Relaxed structures from a DFT study of Ta(NMe2)5 adsorbed on Si(100)-(2×1), with one F on each dimer atom

They can include metastable forms and reference structures, such as a clean host or a free molecule. Learned potentials proposed many of the starting structures, and made any amorphous part.

A slab (C10F8H46N5Si56Ta), relaxed in r2SCAN+rVV10 with the first 32 atoms held:
126
Lattice="10.8715 0 0 0 10.8715 0 0 0 34" pbc="T T F"
H 0.805 0.805 5.004
H 6.24 0.804 5
H 1.912 1.912 5.004
H 7.35 1.914 5
H 3.523 3.523 5.004
H 8.957 3.522 5
H 4.63 4.63 5.004
H 10.068 4.632 5
H 0.804 6.24 5
H 6.241 6.241 5.004
H 7.348 7.348 5.004
H 1.914 7.35 5
H 3.522 8.957 5
H 8.959 8.959 5.004
H 4.632 10.068 5
H 10.066 10.066 5.004
Si 0 0 5.927
Si 5.436 0 5.927
Si 2.718 2.718 5.927
Si 8.154 2.718 5.927
Si 0 5.436 5.927
Si 5.436 5.436 5.927
Si 2.718 8.154 5.927
Si 8.154 8.154 5.927
Si 4.077 1.359 7.286
Si 9.513 1.359 7.286
Si 1.359 4.077 7.286
Si 6.795 4.077 7.286
Si 4.077 6.795 7.286
Si 9.513 6.795 7.286
Si 1.359 9.513 7.286
Si 6.795 9.513 7.286
Si 8.127 0.025 8.632
Si 5.446 2.705 8.637
Si 10.854 2.741 8.648
Si 2.702 5.448 8.646
Si 8.181 5.416 8.647
Si 0.034 8.118 8.637
Si 5.412 8.176 8.642
Si 2.731 10.861 8.653
Si 4.069 4.066 9.945
Si 6.785 6.789 9.923
Si 9.516 9.507 9.887
Si 1.372 1.388 9.954
Si 6.787 1.371 10.052
Si 9.538 4.095 10.083
Si 1.36 6.771 10.079
Si 4.06 9.501 10.073
Si 8.167 8.154 11.215
Si 10.859 10.865 11.214
Si 2.705 2.758 11.328
Si 5.43 5.429 11.258
Si 5.413 0.02 11.43
Si 8.146 2.741 11.432
Si 0.06 5.399 11.522
Si 2.721 8.112 11.476
Si 6.859 9.489 12.642
Si 9.571 1.327 12.66
Si 4.014 1.406 12.748
Si 6.733 4.134 12.723
Si 9.463 6.85 12.694
Si 1.262 9.54 12.684
Si 4.146 6.693 12.762
Si 1.545 4.098 12.903
Si 5.971 7.692 13.838
Si 2.18 0.453 13.881
Si 0.498 2.207 13.882
Si 7.654 5.963 13.895
Si 10.277 8.707 13.885
Si 8.616 10.432 13.858
Si 4.975 3.178 13.972
Si 3.43 5.04 14.336
H 1.802 7.312 14.424
H 0.398 5.462 15.057
F 5.598 8.192 15.323
F 10.852 2.423 15.403
F 5.596 2.623 15.354
F 8.084 5.618 15.411
C 2.307 7.201 15.393
H 3.292 7.661 15.355
F 2.512 10.801 15.377
F 8.219 10.799 15.373
F 10.512 8.398 15.456
F 4.77 5.494 15.649
H 2.626 3.093 15.678
N 2.4 5.756 15.741
C 1.014 5.3 15.952
H 1.703 7.715 16.132
H 0.976 4.25 16.216
H 3.565 1.782 16.397
C 2.891 2.615 16.626
H 0.571 5.887 16.759
H 1.966 2.172 17.029
H 6.295 4.046 16.998
H 5.138 9.213 17.387
H 2.766 9.263 17.358
N 3.509 3.532 17.547
Ta 3.77 5.569 17.677
H 7.516 5.035 17.81
H 6.011 7.734 17.796
C 6.591 4.466 17.954
N 3.909 7.59 17.956
C 5.152 8.347 18.055
H 1.853 8.009 18.224
C 2.813 8.524 18.166
H 4.629 1.977 18.43
H 1.344 3.884 18.515
N 5.549 5.32 18.5
H 6.808 3.64 18.645
C 3.895 2.743 18.714
H 3.027 2.217 19.138
H 5.277 8.73 19.079
H 2.953 9.087 19.1
N 2.43 5.574 19.168
C 1.352 4.606 19.326
H 0.38 5.118 19.344
H 4.326 3.368 19.494
H 6.893 6.379 19.731
C 5.939 5.839 19.795
H 5.188 6.518 20.193
H 1.448 4.066 20.277
C 2.398 6.46 20.323
H 3.188 7.203 20.279
H 1.435 6.98 20.407
H 6.076 5.017 20.513
H 2.526 5.872 21.242

A slab (C10F8H46N5Si56Ta), relaxed in r2SCAN+rVV10 with the first 32 atoms held:
126
Lattice="10.8715 0 0 0 10.8715 0 0 0 34" pbc="T T F"
H 0.805 0.805 5.004
H 6.24 0.804 5
H 1.912 1.912 5.004
H 7.35 1.914 5
H 3.523 3.523 5.004
H 8.957 3.522 5
H 4.63 4.63 5.004
H 10.068 4.632 5
H 0.804 6.24 5
H 6.241 6.241 5.004
H 7.348 7.348 5.004
H 1.914 7.35 5
H 3.522 8.957 5
H 8.959 8.959 5.004
H 4.632 10.068 5
H 10.066 10.066 5.004
Si 0 0 5.927
Si 5.436 0 5.927
Si 2.718 2.718 5.927
Si 8.154 2.718 5.927
Si 0 5.436 5.927
Si 5.436 5.436 5.927
Si 2.718 8.154 5.927
Si 8.154 8.154 5.927
Si 4.077 1.359 7.286
Si 9.513 1.359 7.286
Si 1.359 4.077 7.286
Si 6.795 4.077 7.286
Si 4.077 6.795 7.286
Si 9.513 6.795 7.286
Si 1.359 9.513 7.286
Si 6.795 9.513 7.286
Si 8.135 0.02 8.641
Si 5.45 2.704 8.643
Si 10.852 2.739 8.641
Si 8.172 5.418 8.644
Si 2.699 5.455 8.644
Si 0.026 8.129 8.641
Si 5.416 8.172 8.642
Si 2.736 10.851 8.643
Si 1.358 1.362 9.929
Si 4.074 4.081 9.941
Si 6.792 6.795 9.933
Si 9.519 9.509 9.919
Si 6.792 1.364 10.06
Si 9.52 4.084 10.068
Si 1.364 6.791 10.076
Si 4.071 9.503 10.068
Si 8.164 8.152 11.243
Si 0.003 10.865 11.245
Si 2.708 2.722 11.262
Si 5.429 5.447 11.27
Si 5.429 0 11.44
Si 8.151 2.729 11.445
Si 0.01 5.434 11.473
Si 2.723 8.141 11.477
Si 9.563 1.305 12.693
Si 4.014 1.407 12.71
Si 6.743 4.142 12.72
Si 9.46 6.855 12.727
Si 6.852 9.46 12.688
Si 1.301 9.565 12.726
Si 1.419 4.018 12.757
Si 4.136 6.733 12.771
Si 2.211 0.501 13.919
Si 0.487 2.194 13.913
Si 4.965 3.183 13.915
Si 7.654 5.945 13.928
Si 5.963 7.673 13.921
Si 10.341 8.686 13.907
Si 8.637 10.388 13.894
Si 3.243 4.903 13.967
F 2.598 0.111 15.429
F 0.033 2.518 15.422
F 5.456 2.67 15.357
F 8.082 5.547 15.424
F 5.636 8.186 15.41
F 10.676 8.357 15.445
F 8.251 10.772 15.403
F 2.813 5.293 15.47
H 10.811 4.845 16.196
H 5.447 5.839 16.23
H 2.145 8.416 16.368
H 0.697 6.414 16.537
H 3.733 7.706 16.725
H 3.412 2.349 16.764
H 4.844 4.294 16.866
H 1.785 3.046 16.967
C 0.121 5.603 16.976
C 5.342 5.217 17.147
C 2.881 8.218 17.163
H 10.006 5.993 17.265
C 2.63 2.611 17.496
H 6.369 4.981 17.461
H 3.213 9.201 17.527
H 2.308 1.659 17.945
H 5.663 7.722 17.938
H 10.634 3.198 18.003
H 0.38 8.288 17.968
N 0.816 5.039 18.11
N 4.609 5.893 18.176
N 2.302 7.423 18.22
H 5.085 2.697 18.446
N 3.129 3.529 18.492
C 0.023 3.989 18.721
C 5.367 7.003 18.716
Ta 2.675 5.502 18.763
C 1.118 8.078 18.754
H 9.949 4.399 19.107
C 4.291 2.963 19.158
H 6.291 6.641 19.191
H 1.387 9.039 19.215
H 0.636 7.458 19.513
H 4.787 7.544 19.465
H 0.556 3.525 19.551
H 4.014 2.041 19.689
H 4.708 3.665 19.881
N 2.633 5.609 20.741
H 2.916 7.69 20.84
H 2.324 3.552 21.05
C 2.781 6.837 21.502
C 2.398 4.477 21.62
H 1.895 7.022 22.124
H 1.47 4.608 22.193
H 3.649 6.778 22.173
H 3.219 4.369 22.342

A slab (C10F8H46N5Si56Ta), relaxed in r2SCAN+rVV10 with the first 32 atoms held:
126
Lattice="10.8715 0 0 0 10.8715 0 0 0 34" pbc="T T F"
H 0.805 0.805 5.004
H 6.24 0.804 5
H 1.912 1.912 5.004
H 7.35 1.914 5
H 3.523 3.523 5.004
H 8.957 3.522 5
H 4.63 4.63 5.004
H 10.068 4.632 5
H 0.804 6.24 5
H 6.241 6.241 5.004
H 7.348 7.348 5.004
H 1.914 7.35 5
H 3.522 8.957 5
H 8.959 8.959 5.004
H 4.632 10.068 5
H 10.066 10.066 5.004
Si 0 0 5.927
Si 5.436 0 5.927
Si 2.718 2.718 5.927
Si 8.154 2.718 5.927
Si 0 5.436 5.927
Si 5.436 5.436 5.927
Si 2.718 8.154 5.927
Si 8.154 8.154 5.927
Si 4.077 1.359 7.286
Si 9.513 1.359 7.286
Si 1.359 4.077 7.286
Si 6.795 4.077 7.286
Si 4.077 6.795 7.286
Si 9.513 6.795 7.286
Si 1.359 9.513 7.286
Si 6.795 9.513 7.286
Si 8.135 0.019 8.643
Si 5.454 2.699 8.642
Si 10.859 2.732 8.643
Si 8.174 5.416 8.64
Si 2.7 5.456 8.644
Si 0.022 8.134 8.642
Si 5.409 8.181 8.64
Si 2.736 10.854 8.645
Si 1.363 1.356 9.944
Si 4.076 4.075 9.932
Si 6.79 6.801 9.914
Si 9.519 9.514 9.929
Si 6.787 1.354 10.066
Si 9.519 4.074 10.059
Si 1.367 6.803 10.07
Si 4.071 9.517 10.075
Si 5.433 5.449 11.241
Si 8.146 8.156 11.236
Si 2.727 2.716 11.269
Si 0.006 10.86 11.268
Si 8.158 2.71 11.44
Si 0.012 5.434 11.445
Si 5.424 0.005 11.47
Si 2.715 8.165 11.478
Si 9.564 1.297 12.716
Si 1.424 4.027 12.725
Si 6.747 4.138 12.682
Si 4.14 6.745 12.729
Si 9.456 6.848 12.685
Si 6.85 9.455 12.714
Si 4.018 1.419 12.762
Si 1.3 9.573 12.769
Si 0.468 2.248 13.922
Si 4.963 3.244 13.91
Si 3.233 4.937 13.926
Si 7.671 5.923 13.891
Si 5.973 7.63 13.904
Si 10.339 8.637 13.916
Si 8.648 10.367 13.919
Si 2.192 0.531 13.969
F 10.825 2.731 15.367
F 5.468 2.91 15.4
F 2.849 5.351 15.429
F 8.058 5.534 15.399
F 5.653 7.981 15.441
F 10.653 8.142 15.413
F 8.221 10.762 15.416
F 2.608 0.121 15.47
H 3.304 8.129 16.134
H 2.155 2.866 16.389
H 5.731 0.644 16.468
H 10.676 10.4 16.475
H 1.737 8.839 16.565
H 3.733 2.114 16.729
H 5.031 9.904 16.739
H 0.39 1.122 17.002
C 2.579 8.273 16.953
C 2.902 2.651 17.178
H 2.224 7.27 17.232
C 5.524 10.743 17.224
C 10.829 0.189 17.349
H 3.265 3.634 17.516
H 6.503 10.407 17.597
H 9.825 0.393 17.748
H 5.027 7.931 17.919
H 10.814 8.524 18.03
H 5.557 2.333 18.137
N 3.172 8.953 18.078
H 0.499 2.958 18.237
N 4.702 0.394 18.293
N 2.336 1.892 18.257
N 0.811 10.44 18.329
C 4.243 8.163 18.654
C 0.195 9.224 18.837
Ta 2.771 10.824 18.756
C 5.338 1.56 18.886
C 1.293 2.64 18.929
H 3.854 7.204 19.027
H 6.296 1.276 19.345
H 1.706 3.552 19.384
H 10.132 9.462 19.365
H 0.861 8.711 19.533
H 4.712 8.686 19.488
H 0.829 2.046 19.717
H 4.706 2.003 19.657
N 2.82 10.749 20.733
H 4.91 10.573 20.887
H 0.738 0.03 20.982
C 4.028 10.598 21.526
C 1.643 10.814 21.581
H 3.998 9.671 22.113
H 4.138 0.561 22.231
H 1.558 9.912 22.203
H 1.696 0.806 22.258

A slab (C10F8H46N5Si56Ta), relaxed in r2SCAN+rVV10 with the first 32 atoms held:
126
Lattice="10.8715 0 0 0 10.8715 0 0 0 34" pbc="T T F"
H 0.805 0.805 5.004
H 6.24 0.804 5
H 1.912 1.912 5.004
H 7.35 1.914 5
H 3.523 3.523 5.004
H 8.957 3.522 5
H 4.63 4.63 5.004
H 10.068 4.632 5
H 0.804 6.24 5
H 6.241 6.241 5.004
H 7.348 7.348 5.004
H 1.914 7.35 5
H 3.522 8.957 5
H 8.959 8.959 5.004
H 4.632 10.068 5
H 10.066 10.066 5.004
Si 0 0 5.927
Si 5.436 0 5.927
Si 2.718 2.718 5.927
Si 8.154 2.718 5.927
Si 0 5.436 5.927
Si 5.436 5.436 5.927
Si 2.718 8.154 5.927
Si 8.154 8.154 5.927
Si 4.077 1.359 7.286
Si 9.513 1.359 7.286
Si 1.359 4.077 7.286
Si 6.795 4.077 7.286
Si 4.077 6.795 7.286
Si 9.513 6.795 7.286
Si 1.359 9.513 7.286
Si 6.795 9.513 7.286
Si 8.129 0.026 8.637
Si 5.451 2.705 8.64
Si 10.848 2.741 8.642
Si 8.168 5.421 8.649
Si 2.706 5.452 8.646
Si 0.033 8.122 8.637
Si 5.413 8.174 8.647
Si 2.739 10.846 8.645
Si 1.361 1.363 9.919
Si 4.086 4.082 9.945
Si 6.777 6.789 9.944
Si 9.518 9.508 9.893
Si 6.782 1.366 10.062
Si 9.516 4.087 10.073
Si 1.378 6.793 10.077
Si 4.068 9.501 10.083
Si 8.162 8.166 11.223
Si 0.004 10.853 11.218
Si 2.718 2.715 11.253
Si 5.42 5.444 11.306
Si 8.13 2.737 11.445
Si 5.415 0.014 11.456
Si 0.034 5.428 11.467
Si 2.736 8.127 11.504
Si 9.555 1.296 12.643
Si 3.994 1.419 12.739
Si 1.458 4.012 12.746
Si 9.482 6.878 12.683
Si 6.848 9.466 12.683
Si 1.303 9.575 12.717
Si 6.727 4.132 12.762
Si 4.111 6.689 12.835
Si 0.466 2.197 13.859
Si 7.707 5.955 13.893
Si 5.982 7.663 13.911
Si 10.339 8.708 13.901
Si 8.634 10.404 13.88
Si 2.188 0.505 13.95
Si 4.928 3.183 13.984
Si 3.179 4.887 14.138
H 0.72 6.177 14.647
H 2.64 7.623 15.227
F 5.531 2.566 15.336
F 10.724 2.607 15.286
F 2.549 0.024 15.44
F 8.242 5.631 15.381
F 5.724 8.146 15.431
F 10.674 8.401 15.449
F 8.263 10.807 15.391
H 0.57 4.603 15.486
C 0.996 5.599 15.54
H 5.121 5.245 15.723
N 2.472 5.537 15.701
F 2.78 2.917 15.858
C 2.903 6.915 16.027
H 3.97 6.966 16.203
H 0.57 6.116 16.397
H 6.516 4.508 16.514
C 5.603 5.086 16.695
H 2.382 7.234 16.929
H 4.523 1.566 17.138
H 5.924 6.078 17.058
H 9.81 4.267 17.244
H 10.232 1.944 17.405
H 1.025 1.374 17.578
N 4.742 4.408 17.623
Ta 2.752 3.857 17.673
N 0.76 3.448 17.921
H 3.705 0.268 18.021
C 0.285 2.066 17.975
C 4.17 1.258 18.118
C 10.491 4.324 18.104
H 10.799 5.361 18.23
H 4.099 6.524 18.547
H 6.388 3.538 18.619
N 3.212 2.212 18.651
H 5.035 1.16 18.787
C 5.531 4.193 18.832
H 0.061 1.783 19.014
H 9.905 4.037 18.99
N 2.508 5.261 19.125
H 5.94 5.14 19.214
C 3.335 6.445 19.314
H 2.724 7.359 19.294
H 4.934 3.742 19.622
H 2.371 0.814 19.98
C 2.774 1.836 19.976
H 0.929 4.345 20.189
C 1.56 5.227 20.23
H 0.914 6.116 20.247
H 2.002 2.511 20.34
H 3.829 6.42 20.296
H 3.613 1.858 20.686
H 2.107 5.215 21.182

A slab (C10F8H46N5Si56Ta), relaxed in r2SCAN+rVV10 with the first 32 atoms held:
126
Lattice="10.8715 0 0 0 10.8715 0 0 0 34" pbc="T T F"
H 0.805 0.805 5.004
H 6.24 0.804 5
H 1.912 1.912 5.004
H 7.35 1.914 5
H 3.523 3.523 5.004
H 8.957 3.522 5
H 4.63 4.63 5.004
H 10.068 4.632 5
H 0.804 6.24 5
H 6.241 6.241 5.004
H 7.348 7.348 5.004
H 1.914 7.35 5
H 3.522 8.957 5
H 8.959 8.959 5.004
H 4.632 10.068 5
H 10.066 10.066 5.004
Si 0 0 5.927
Si 5.436 0 5.927
Si 2.718 2.718 5.927
Si 8.154 2.718 5.927
Si 0 5.436 5.927
Si 5.436 5.436 5.927
Si 2.718 8.154 5.927
Si 8.154 8.154 5.927
Si 4.077 1.359 7.286
Si 9.513 1.359 7.286
Si 1.359 4.077 7.286
Si 6.795 4.077 7.286
Si 4.077 6.795 7.286
Si 9.513 6.795 7.286
Si 1.359 9.513 7.286
Si 6.795 9.513 7.286
Si 8.126 0.021 8.639
Si 5.448 2.7 8.643
Si 10.858 2.739 8.646
Si 2.697 5.449 8.646
Si 8.183 5.418 8.641
Si 0.019 8.128 8.642
Si 5.415 8.18 8.64
Si 2.736 10.858 8.645
Si 1.37 1.372 9.944
Si 4.066 4.067 9.943
Si 6.802 6.802 9.915
Si 9.503 9.507 9.916
Si 6.785 1.36 10.066
Si 9.53 4.088 10.072
Si 1.356 6.785 10.071
Si 4.071 9.516 10.068
Si 5.438 5.45 11.225
Si 10.861 10.868 11.226
Si 2.714 2.723 11.312
Si 8.15 8.157 11.261
Si 8.153 2.729 11.433
Si 2.72 8.14 11.448
Si 5.419 0.01 11.467
Si 0.021 5.428 11.496
Si 9.569 1.316 12.684
Si 6.734 4.145 12.682
Si 4.123 6.706 12.703
Si 9.456 6.853 12.738
Si 6.833 9.466 12.724
Si 1.288 9.56 12.687
Si 4.021 1.405 12.786
Si 1.441 4.035 12.816
Si 2.18 0.471 13.927
Si 0.485 2.192 13.937
Si 4.979 3.22 13.943
Si 7.632 5.94 13.911
Si 5.916 7.645 13.891
Si 10.335 8.701 13.903
Si 8.64 10.406 13.894
Si 3.276 4.926 14.046
H 1.202 6.458 15
F 10.85 2.475 15.433
F 5.596 2.845 15.378
F 7.99 5.548 15.43
F 5.513 8.018 15.409
F 2.447 10.77 15.407
F 8.306 10.791 15.42
F 10.652 8.405 15.457
N 2.934 5.468 15.635
H 2.453 7.547 15.645
H 5.583 0.316 15.746
C 1.984 6.555 15.759
F 3.014 2.414 16.381
H 4.566 4.558 16.603
H 4.359 10.215 16.585
C 3.883 5.396 16.735
H 1.492 6.526 16.736
C 5.272 10.789 16.727
H 4.468 6.319 16.829
H 1.399 4.013 16.896
H 6.894 1.884 17.09
H 6.065 10.103 17.052
H 1.036 9.578 17.369
H 0.55 0.374 17.721
N 5.083 0.983 17.698
H 10.715 3.68 17.681
H 3.337 5.24 17.672
C 0.917 3.836 17.855
C 6.366 1.589 18.004
C 1.072 10.376 18.12
Ta 3.212 1.631 18.159
H 3.111 8.717 18.212
N 2.455 10.706 18.445
H 7.018 0.879 18.534
N 1.509 2.699 18.521
H 1.006 4.745 18.475
H 6.237 2.475 18.625
C 3.159 9.538 18.942
H 0.537 10.024 19.012
H 4.207 9.765 19.129
H 10.633 2.217 19.591
C 0.818 2.454 19.776
H 3.028 4.23 19.801
N 3.973 2.355 19.86
H 2.705 9.176 19.875
H 5.067 0.617 20.324
H 1.264 1.617 20.317
H 0.841 3.336 20.433
C 3.75 3.681 20.404
H 4.686 4.258 20.432
C 4.84 1.595 20.744
H 5.792 2.116 20.922
H 3.373 3.627 21.434
H 4.358 1.452 21.721

A slab (C10F8H46N5Si56Ta), relaxed in r2SCAN+rVV10 with the first 32 atoms held:
126
Lattice="10.8715 0 0 0 10.8715 0 0 0 34" pbc="T T F"
H 0.805 0.805 5.004
H 6.24 0.804 5
H 1.912 1.912 5.004
H 7.35 1.914 5
H 3.523 3.523 5.004
H 8.957 3.522 5
H 4.63 4.63 5.004
H 10.068 4.632 5
H 0.804 6.24 5
H 6.241 6.241 5.004
H 7.348 7.348 5.004
H 1.914 7.35 5
H 3.522 8.957 5
H 8.959 8.959 5.004
H 4.632 10.068 5
H 10.066 10.066 5.004
Si 0 0 5.927
Si 5.436 0 5.927
Si 2.718 2.718 5.927
Si 8.154 2.718 5.927
Si 0 5.436 5.927
Si 5.436 5.436 5.927
Si 2.718 8.154 5.927
Si 8.154 8.154 5.927
Si 4.077 1.359 7.286
Si 9.513 1.359 7.286
Si 1.359 4.077 7.286
Si 6.795 4.077 7.286
Si 4.077 6.795 7.286
Si 9.513 6.795 7.286
Si 1.359 9.513 7.286
Si 6.795 9.513 7.286
Si 8.134 0.018 8.642
Si 5.455 2.699 8.644
Si 10.848 2.743 8.639
Si 8.175 5.415 8.646
Si 2.697 5.456 8.643
Si 0.019 8.133 8.643
Si 5.421 8.17 8.642
Si 2.738 10.853 8.642
Si 1.356 1.366 9.92
Si 4.072 4.074 9.931
Si 6.798 6.793 9.937
Si 9.511 9.51 9.93
Si 6.8 1.361 10.068
Si 9.517 4.081 10.075
Si 1.354 6.791 10.07
Si 4.081 9.508 10.063
Si 10.867 0.011 11.241
Si 2.7 2.727 11.255
Si 5.433 5.432 11.258
Si 8.159 8.15 11.27
Si 8.162 2.715 11.465
Si 0.008 5.431 11.476
Si 2.718 8.151 11.451
Si 5.441 10.867 11.451
Si 9.581 1.302 12.73
Si 4.008 1.404 12.695
Si 6.742 4.13 12.728
Si 4.125 6.734 12.726
Si 9.464 6.849 12.748
Si 6.853 9.459 12.734
Si 1.307 9.584 12.694
Si 1.394 3.994 12.754
Si 2.209 0.511 13.918
Si 4.923 3.196 13.894
Si 3.216 4.919 13.919
Si 7.636 5.946 13.932
Si 5.927 7.653 13.923
Si 10.397 8.669 13.919
Si 8.663 10.37 13.934
Si 0.467 2.192 14.022
H 8.815 2.587 15.294
F 2.633 0.08 15.41
F 5.297 2.72 15.389
F 2.853 5.307 15.44
F 5.526 8.036 15.434
F 0.039 8.304 15.394
F 8.257 10.793 15.432
F 7.979 5.553 15.45
N 0.018 2.449 15.649
C 9.539 2.776 16.09
H 2.024 2.496 16.305
H 9.462 3.822 16.398
H 5.556 4.903 16.41
H 8.215 8.301 16.379
C 1.025 2.767 16.653
H 9.263 2.144 16.943
H 1.019 3.836 16.896
H 9.519 7.375 17.15
C 8.732 8.095 17.334
C 5.396 5.229 17.445
H 6.48 2.723 17.509
H 5.426 6.319 17.464
H 0.827 2.203 17.571
H 4.392 4.899 17.741
H 6.331 8.975 17.672
H 9.179 9.047 17.65
F 9.335 5.48 17.998
N 6.402 4.667 18.33
N 7.787 7.6 18.315
C 6.3 3.222 18.467
C 6.82 8.65 18.6
H 5.294 2.938 18.805
H 7.309 9.536 19.031
H 7.028 2.859 19.192
Ta 7.795 5.755 19.159
H 10.69 4.521 19.289
H 6.051 8.306 19.288
C 10.299 4.189 20.245
H 10.371 3.092 20.293
H 4.874 5.472 20.327
N 8.92 4.616 20.42
N 6.701 6.431 20.693
H 0.066 4.582 21.049
C 5.325 6.155 21.045
H 4.728 7.079 21.07
H 8.35 7.542 21.38
C 7.311 7.335 21.648
C 8.465 4.17 21.728
H 6.776 8.293 21.688
H 8.564 3.078 21.812
H 7.422 4.43 21.895
H 5.254 5.705 22.047
H 9.07 4.606 22.537
H 7.301 6.909 22.661
